Relaxed crystal structures

InCr4S8 (F-43m), relaxed in r2SCAN:
{"group": "F-43m", "cell": {"a": 10.071}, "sites": [["In", "4a", 0, 0, 0], ["Cr", "16e", 0.3827, 0.3827, 0.3827], ["S", "16e", 0.1397, 0.1397, 0.1397], ["S", "16e", 0.6165, 0.6165, 0.6165]]}
